Relaxed surfaces of Rb2Ca2Si2O7 (P-31m)

Miller indices refer to the conventional cell with roughly a = 5.5 Å, c = 7.0 Å. A slab's termination, or an adsorbate's site, needn't be the most stable one. Unless it was free, the lattice is the bulk crystal's, which may come from another functional.

A (10-10) slab (6 Ca, 21 O, 6 Rb and 6 Si atoms), relaxed in r2SCAN+rVV10:
39
Lattice="5.4583 0 0 0 6.9261 0 0 0 28.5054" pbc="T T F"
Rb 0 0 7.681
O 1.756 2.003 8.213
Ca 0 3.463 8.178
O 3.702 4.923 8.213
O 4.239 2.117 9.449
O 1.219 4.81 9.449
Si 2.655 1.673 9.519
Si 2.803 5.254 9.519
O 2.729 0 9.688
O 1.926 2.169 10.902
O 3.532 4.757 10.902
Rb 0 0 10.98
Ca 0 3.463 11.18
Rb 2.729 0 12.661
Ca 2.729 3.463 12.685
O 4.669 2.118 12.89
O 0.79 4.808 12.89
O 0 0 14.253
Si 0 1.687 14.253
O 1.567 2.13 14.253
O 3.891 4.796 14.253
Si 0 5.239 14.253
O 4.669 2.118 15.615
O 0.79 4.808 15.615
Rb 2.729 0 15.844
Ca 2.729 3.463 15.82
Ca 0 3.463 17.325
Rb 0 0 17.526
O 1.926 2.169 17.603
O 3.532 4.757 17.603
O 2.729 0 18.818
Si 2.655 1.673 18.986
Si 2.803 5.254 18.986
O 4.239 2.117 19.057
O 1.219 4.81 19.057
O 1.756 2.003 20.293
Ca 0 3.463 20.327
O 3.702 4.923 20.293
Rb 0 0 20.825

A (10-10) slab (10 Ca, 35 O, 10 Rb and 10 Si atoms), relaxed in r2SCAN+rVV10 with the first 21 atoms held:
65
Lattice="5.4583 0 0 0 6.9261 0 0 0 37.9595" pbc="T T F"
O 4.671 2.126 15.616
O 0.787 4.8 15.616
Rb 2.729 0 15.828
Ca 2.729 3.463 15.828
Rb 0 0 17.404
Ca 0 3.463 17.404
O 1.942 2.126 17.617
O 3.516 4.8 17.617
O 2.729 0 18.98
Si 2.729 1.697 18.98
O 4.303 2.126 18.98
O 1.155 4.8 18.98
Si 2.729 5.229 18.98
O 1.942 2.126 20.343
O 3.516 4.8 20.343
Rb 0 0 20.555
Ca 0 3.463 20.555
Rb 2.729 0 22.131
Ca 2.729 3.463 22.131
O 4.671 2.126 22.344
O 0.787 4.8 22.344
Rb 0 0 7.687
O 1.755 2.001 8.215
Ca 0 3.463 8.18
O 3.704 4.925 8.215
O 4.239 2.116 9.449
O 1.22 4.81 9.449
Si 2.655 1.672 9.522
Si 2.803 5.254 9.522
O 2.729 0 9.694
O 1.927 2.17 10.905
O 3.531 4.756 10.905
Rb 0 0 10.987
Ca 0 3.463 11.181
Rb 2.729 0 12.654
Ca 2.729 3.463 12.691
O 4.672 2.118 12.891
O 0.786 4.808 12.891
O 0 0 14.262
Si 0.001 1.692 14.256
O 1.572 2.127 14.256
O 3.886 4.8 14.256
Si 5.457 5.234 14.256
O 0 0 23.697
Si 0.001 1.692 23.703
O 1.572 2.127 23.704
O 3.886 4.8 23.704
Si 5.457 5.234 23.703
O 4.672 2.118 25.069
O 0.786 4.808 25.069
Rb 2.729 0 25.305
Ca 2.729 3.463 25.268
Ca 0 3.463 26.778
Rb 0 0 26.972
O 1.927 2.17 27.055
O 3.531 4.756 27.055
O 2.729 0 28.266
Si 2.655 1.672 28.438
Si 2.803 5.254 28.438
O 4.239 2.116 28.51
O 1.22 4.81 28.51
O 1.755 2.001 29.744
O 3.704 4.925 29.744
Ca 0 3.463 29.779
Rb 0 0 30.273
